Relaxed structures from a DFT study of one Bi atom on free-standing monolayer 1H-MoS2 with a vacancy of one Mo and three of its S neighbours (cut from the upper face)

They can include metastable forms and reference structures, such as a clean host or a free molecule. Learned potentials proposed many of the starting structures, and made any amorphous part.

A slab (BiMo26S51, net moment 1 μB), relaxed in r2SCAN+rVV10:
78
Lattice="14.2758 8.2421 0 -14.2758 8.2421 0 0 0 17" pbc="T T F"
S -9.538 7.338 6.75
S -11.105 10.07 6.746
S 0.002 12.824 6.746
S 3.152 12.833 6.75
S -3.184 1.838 6.834
S -1.588 4.531 6.809
S -7.956 4.593 6.801
S -4.769 4.588 6.81
S 1.607 4.554 6.801
S 4.762 4.592 6.817
S 7.95 4.599 6.82
S -6.338 7.34 6.794
S -3.171 7.315 6.819
S -0.008 7.299 6.82
S 3.17 7.312 6.819
S 6.355 7.331 6.819
S 9.557 7.351 6.808
S -7.924 10.103 6.8
S -4.747 10.083 6.819
S -1.596 10.063 6.817
S 1.564 10.053 6.8
S 4.75 10.061 6.794
S 7.918 10.078 6.81
S -3.141 12.815 6.801
S 0.019 1.707 6.927
S -1.469 15.615 6.927
Mo 1.566 2.722 8.288
Mo -9.571 5.526 8.327
Mo -11.08 8.289 8.305
Mo -7.939 8.253 8.331
Mo 3.159 10.99 8.33
Mo 1.557 13.693 8.305
Mo -1.575 13.766 8.287
Mo -1.606 2.703 8.373
Mo -4.798 2.77 8.372
Mo 4.748 2.756 8.354
Mo -0.008 5.45 8.368
Mo -6.365 5.514 8.355
Mo -3.171 5.48 8.373
Mo 3.171 5.484 8.383
Mo 6.353 5.502 8.373
Mo 9.552 5.524 8.368
Mo -4.76 8.245 8.369
Mo -1.589 8.231 8.373
Mo 1.581 8.228 8.369
Mo 4.755 8.241 8.369
Mo 7.945 8.248 8.373
Mo 11.132 8.281 8.373
Mo -6.336 11.001 8.369
Mo -3.164 10.995 8.383
Mo -0.013 10.994 8.354
Mo 6.318 10.997 8.355
S -13.067 7.544 9.116
S 3.095 1.824 9.892
S -1.57 4.523 9.931
S 1.553 4.508 9.903
S -7.982 4.608 9.893
S -4.789 4.605 9.921
S 4.764 4.571 9.928
S 7.956 4.594 9.92
S -6.369 7.342 9.91
S -3.175 7.316 9.928
S -0.001 7.297 9.92
S 3.167 7.322 9.931
S 6.353 7.333 9.928
S 9.573 7.34 9.931
S -9.573 7.378 9.877
S -7.941 10.076 9.901
S -4.758 10.08 9.931
S -1.577 10.072 9.928
S 1.579 10.081 9.901
S 4.733 10.087 9.91
S 7.893 10.087 9.921
S 3.099 12.843 9.877
S -3.127 12.885 9.903
S -0.033 12.891 9.892
S -3.244 1.873 9.969
Bi -0.844 0.491 10.254

A slab (BiMo26S51, net moment 1 μB), relaxed in r2SCAN+rVV10:
78
Lattice="14.2758 8.2421 0 -14.2758 8.2421 0 0 0 17" pbc="T T F"
Bi -12.811 7.403 6.665
S -1.614 4.595 7.119
S 9.485 7.341 7.118
S 11.072 10.09 7.068
S 3.23 1.883 7.17
S -7.949 4.59 7.209
S -4.782 4.581 7.194
S 1.638 4.617 7.162
S 4.774 4.607 7.222
S 7.923 4.58 7.202
S -9.541 7.346 7.179
S -6.358 7.325 7.211
S -3.191 7.325 7.202
S -0.005 7.33 7.202
S 6.335 7.343 7.203
S 3.18 7.351 7.215
S -1.603 10.046 7.22
S -7.929 10.093 7.217
S -4.776 10.054 7.215
S 1.57 10.063 7.215
S 4.753 10.086 7.21
S 7.917 10.093 7.194
S -0.016 12.75 7.166
S -3.185 12.756 7.159
S 3.144 12.835 7.178
S -1.369 15.585 7.538
S 0.101 1.615 7.562
Mo -1.601 2.749 8.582
Mo 11.089 8.25 8.583
Mo -4.74 2.736 8.724
Mo 1.65 2.829 8.687
Mo -9.553 5.516 8.746
Mo -3.177 5.481 8.74
Mo -0.001 5.467 8.719
Mo 9.538 5.509 8.719
Mo -11.084 8.33 8.731
Mo 7.938 8.253 8.741
Mo -1.632 13.644 8.681
Mo 1.52 13.681 8.727
Mo 4.773 2.782 8.782
Mo -6.358 5.494 8.763
Mo 3.182 5.528 8.775
Mo 6.356 5.521 8.767
Mo -4.772 8.228 8.773
Mo -1.603 8.219 8.765
Mo 1.583 8.24 8.77
Mo -7.942 8.251 8.76
Mo 4.763 8.261 8.773
Mo -6.344 10.993 8.771
Mo -3.196 10.965 8.774
Mo -0.023 10.962 8.778
Mo 3.158 10.996 8.758
Mo 6.339 11.002 8.763
S -12.955 7.48 9.883
S -3.017 1.741 10.212
S -1.567 4.481 10.237
S 9.608 7.356 10.239
S 3.11 1.891 10.318
S -7.96 4.596 10.31
S -4.75 4.552 10.297
S 1.56 4.582 10.303
S 4.773 4.615 10.333
S 7.961 4.609 10.303
S -9.561 7.345 10.303
S -6.367 7.319 10.325
S -3.181 7.289 10.321
S -0.011 7.285 10.301
S 3.176 7.347 10.335
S 6.37 7.354 10.322
S -1.608 10.045 10.331
S -7.93 10.077 10.328
S -4.773 10.06 10.335
S 1.582 10.073 10.325
S 4.752 10.098 10.324
S 7.957 10.081 10.298
S -3.188 12.844 10.3
S -0.086 12.85 10.311
S 3.132 12.852 10.301

A slab (BiMo26S51, net moment 1 μB), relaxed in r2SCAN+rVV10:
78
Lattice="14.2758 8.2421 0 -14.2758 8.2421 0 0 0 17" pbc="T T F"
Bi 0.065 2.486 5.735
S 11.064 10.057 8.035
S -4.802 4.547 8.139
S -1.626 4.574 8.051
S 1.612 4.556 8.082
S 4.753 4.559 8.128
S -9.574 7.302 8.14
S -6.371 7.292 8.144
S -3.203 7.301 8.131
S -0.016 7.305 8.12
S 3.164 7.311 8.137
S 6.316 7.314 8.132
S 9.475 7.317 8.067
S -11.099 10.02 8.089
S -7.936 10.047 8.13
S -4.775 10.038 8.137
S -1.605 10.042 8.142
S 1.568 10.049 8.14
S 7.895 10.066 8.146
S -6.356 12.798 8.125
S -3.156 12.769 8.106
S 0.012 12.803 8.111
S 0.044 1.689 8.197
S 4.735 10.067 8.15
S 3.117 12.844 8.155
S 6.292 12.814 8.169
S -1.341 15.642 8.592
Mo -1.609 2.74 9.53
Mo 1.609 2.754 9.606
Mo -0.014 5.438 9.638
Mo 11.065 8.211 9.554
Mo -6.374 5.47 9.709
Mo -3.188 5.459 9.673
Mo 3.157 5.473 9.685
Mo 6.333 5.48 9.682
Mo -7.955 8.22 9.689
Mo -4.782 8.209 9.698
Mo -1.608 8.204 9.684
Mo 1.569 8.21 9.689
Mo 4.739 8.226 9.701
Mo 7.91 8.219 9.683
Mo -11.131 8.262 9.688
Mo 9.517 10.949 9.676
Mo -9.527 10.966 9.674
Mo -6.355 10.966 9.687
Mo -3.196 10.954 9.699
Mo -0.019 10.959 9.694
Mo 3.142 10.976 9.698
Mo 6.316 10.975 9.713
Mo -1.606 13.65 9.652
Mo -4.749 13.726 9.657
Mo 1.507 13.72 9.702
Mo 4.692 13.744 9.714
S -13.137 7.596 10.522
S 3.092 1.836 11.227
S -4.76 4.532 11.24
S -1.571 4.473 11.177
S 1.539 4.519 11.21
S 4.749 4.552 11.236
S -3.186 7.277 11.243
S -0.021 7.26 11.22
S 6.337 7.305 11.249
S 9.568 7.317 11.194
S -1.604 10.033 11.248
S 1.561 10.04 11.247
S 7.934 10.046 11.245
S 11.242 9.969 11.158
S -7.949 10.058 11.238
S -6.337 12.816 11.223
S -3.19 12.823 11.236
S -6.374 7.303 11.259
S 3.151 7.294 11.25
S -9.594 7.366 11.253
S -4.78 10.045 11.254
S 4.728 10.059 11.264
S -0.062 12.831 11.262
S 3.065 12.832 11.255
S 6.298 12.815 11.265

A slab (BiMo26S51, net moment 1 μB), relaxed in r2SCAN+rVV10:
78
Lattice="14.2758 8.2421 0 -14.2758 8.2421 0 0 0 17" pbc="T T F"
S 0.003 1.909 6.63
S 11.065 10.091 6.6
S -1.682 15.485 6.615
S 1.627 4.558 6.735
S -1.628 4.672 6.652
S 9.417 7.318 6.652
S -3.135 12.789 6.748
S 4.739 4.538 6.804
S -4.794 4.596 6.775
S -6.381 7.325 6.834
S 3.167 7.331 6.8
S 6.306 7.325 6.779
S -3.19 7.36 6.78
S 0.007 7.365 6.761
S -7.964 10.049 6.829
S -4.768 10.073 6.803
S -1.563 10.113 6.804
S 1.59 10.117 6.828
S 4.74 10.105 6.832
S 7.898 10.097 6.773
S -6.37 12.797 6.768
S -7.977 4.606 6.871
S -9.621 7.305 6.934
S -11.143 9.925 6.873
S 0.114 12.928 6.874
S 3.138 12.925 6.935
Mo -1.541 2.816 8.067
Mo 11.061 8.199 8.065
Mo -4.732 2.734 8.28
Mo 1.541 2.763 8.278
Mo -3.17 5.499 8.306
Mo -0.001 5.483 8.267
Mo 3.156 5.481 8.346
Mo 6.334 5.491 8.335
Mo 9.531 5.503 8.273
Mo 7.926 8.24 8.305
Mo -1.587 8.254 8.334
Mo -1.609 13.754 8.288
Mo -6.341 5.49 8.385
Mo -7.943 8.24 8.414
Mo -4.763 8.247 8.362
Mo 4.749 8.241 8.359
Mo 1.58 8.25 8.351
Mo -9.543 10.971 8.386
Mo -6.355 10.99 8.355
Mo -3.174 11.001 8.353
Mo 0.004 11.022 8.389
Mo 3.169 11.002 8.413
Mo 6.35 10.989 8.384
Mo -9.526 5.501 8.488
Mo -11.121 8.178 8.578
Mo 1.636 13.787 8.583
Bi -14.136 8.185 8.757
S -2.988 1.737 9.688
S -1.546 4.487 9.786
S 9.616 7.352 9.779
S -4.708 4.533 9.878
S 1.512 4.544 9.864
S 4.75 4.586 9.909
S 7.954 4.609 9.871
S -6.319 7.324 9.941
S -3.157 7.308 9.89
S -0.012 7.291 9.867
S 3.155 7.312 9.907
S 6.363 7.323 9.889
S -7.937 10.097 9.938
S -4.759 10.088 9.912
S -1.595 10.073 9.91
S 1.566 10.064 9.935
S 4.772 10.051 9.939
S 7.994 10.054 9.877
S -3.176 12.887 9.863
S 3.072 1.899 9.952
S -7.887 4.553 9.978
S -0.093 12.869 9.958
S -9.462 7.358 10.051
S 3.178 12.757 10.052
S -12.44 7.185 10.4

A slab (BiMo26S51, net moment 1 μB), relaxed in r2SCAN+rVV10:
78
Lattice="14.2758 8.2421 0 -14.2758 8.2421 0 0 0 17" pbc="T T F"
S -3.227 1.863 6.853
S 3.228 1.87 6.945
S 1.628 4.607 6.938
S -1.637 4.655 6.893
S 9.426 7.332 6.892
S -3.176 12.771 6.938
S -0.006 12.754 6.944
S -7.95 4.59 7.045
S -4.794 4.584 7.009
S 4.775 4.603 7.001
S 7.919 4.572 6.989
S -9.49 7.321 6.991
S -6.347 7.322 7.032
S -3.199 7.338 7.005
S 0 7.34 6.989
S 3.181 7.34 7.014
S 6.321 7.344 7.005
S -1.599 10.047 7.001
S -7.915 10.071 7.01
S -4.767 10.059 7.014
S 1.596 10.061 7.011
S 4.761 10.078 7.032
S 7.909 10.102 7.009
S 3.191 12.8 6.991
S 0.006 1.767 7.129
S -1.527 15.596 7.129
S -12.756 7.365 7.181
Mo -1.595 2.81 8.327
Mo 11.044 8.218 8.327
Mo 1.603 2.802 8.442
Mo -1.625 13.695 8.441
Mo -4.739 2.736 8.534
Mo -3.185 5.497 8.544
Mo -0.003 5.472 8.502
Mo 9.535 5.508 8.502
Mo -11.032 8.329 8.505
Mo 7.922 8.252 8.544
Mo 1.547 13.632 8.505
Mo 4.78 2.777 8.552
Mo -9.553 5.515 8.584
Mo -6.352 5.496 8.591
Mo 3.174 5.504 8.559
Mo 6.352 5.515 8.557
Mo -7.928 8.246 8.579
Mo -4.764 8.241 8.584
Mo -1.6 8.226 8.557
Mo 1.585 8.234 8.565
Mo 4.757 8.247 8.584
Mo -6.338 10.995 8.565
Mo -3.18 10.983 8.559
Mo -0.015 10.957 8.552
Mo 3.17 10.985 8.579
Mo 6.34 10.995 8.591
Bi -13.536 7.816 9.689
S -2.977 1.718 9.97
S -1.563 4.494 10.023
S 9.602 7.348 10.023
S 3.128 1.891 10.083
S -4.738 4.549 10.115
S 1.545 4.539 10.073
S -7.954 4.592 10.142
S 4.769 4.597 10.116
S 7.965 4.61 10.092
S -6.35 7.329 10.147
S -3.171 7.305 10.126
S -0.01 7.281 10.092
S 3.163 7.318 10.131
S 6.364 7.336 10.126
S -9.569 7.366 10.123
S -7.927 10.092 10.124
S -4.756 10.086 10.131
S -1.597 10.056 10.116
S 1.572 10.061 10.125
S 4.754 10.077 10.147
S 7.967 10.071 10.115
S -0.074 12.831 10.083
S 3.111 12.846 10.123
S -3.159 12.877 10.073

A slab (BiMo26S51, net moment 1 μB), relaxed in r2SCAN+rVV10:
78
Lattice="14.2758 8.2421 0 -14.2758 8.2421 0 0 0 17" pbc="T T F"
S 4.769 4.589 6.742
S -9.527 7.307 6.741
S 9.513 7.335 6.723
S -11.061 10.026 6.714
S 11.078 10.048 6.717
S -7.89 10.058 6.729
S -6.324 12.816 6.74
S -3.13 12.783 6.741
S -4.766 4.568 6.761
S -1.571 4.562 6.755
S 1.605 4.605 6.752
S -6.327 7.303 6.751
S -3.159 7.294 6.774
S 0.004 7.301 6.787
S 3.168 7.327 6.772
S 6.329 7.33 6.751
S -4.731 10.044 6.754
S -1.577 10.043 6.786
S 1.571 10.057 6.784
S 4.728 10.079 6.769
S 7.89 10.067 6.756
S 0.022 12.815 6.758
S 6.306 12.823 6.777
S 3.111 12.864 6.788
S 0.073 1.771 6.914
S -1.283 15.687 7.329
Mo -1.641 2.701 8.272
Mo 1.674 2.771 8.276
Mo -6.356 5.483 8.318
Mo -3.168 5.461 8.326
Mo 0.012 5.46 8.334
Mo 3.19 5.492 8.322
Mo 6.357 5.493 8.296
Mo -7.912 8.229 8.291
Mo -4.75 8.218 8.32
Mo -1.583 8.213 8.339
Mo 1.587 8.225 8.341
Mo 4.751 8.242 8.325
Mo 7.915 8.229 8.311
Mo 11.066 8.218 8.251
Mo -11.04 8.269 8.316
Mo -9.475 10.985 8.275
Mo -6.318 10.975 8.294
Mo -3.17 10.962 8.332
Mo -0.008 10.97 8.345
Mo 3.149 10.995 8.329
Mo 6.315 10.986 8.323
Mo 9.487 10.966 8.3
Mo -4.728 13.734 8.29
Mo -1.59 13.662 8.294
Mo 4.712 13.756 8.329
Mo 1.51 13.724 8.357
S -13.041 7.619 9.198
S 9.546 7.306 9.85
S 11.073 10.002 9.84
S -7.904 10.069 9.841
S -6.319 12.818 9.84
S -4.772 4.549 9.866
S -1.573 4.496 9.874
S 1.603 4.544 9.886
S 4.793 4.561 9.854
S -6.345 7.313 9.87
S -3.173 7.29 9.885
S 0.003 7.292 9.892
S 3.181 7.312 9.889
S 6.345 7.312 9.869
S -9.522 7.362 9.873
S -1.591 10.045 9.896
S -11.058 10.086 9.854
S -4.759 10.053 9.875
S 1.582 10.06 9.894
S 4.739 10.076 9.885
S 7.908 10.059 9.865
S -3.174 12.83 9.875
S -0.054 12.838 9.917
S 3.092 12.846 9.886
S 6.314 12.826 9.873
Bi -0.003 1.556 10.286
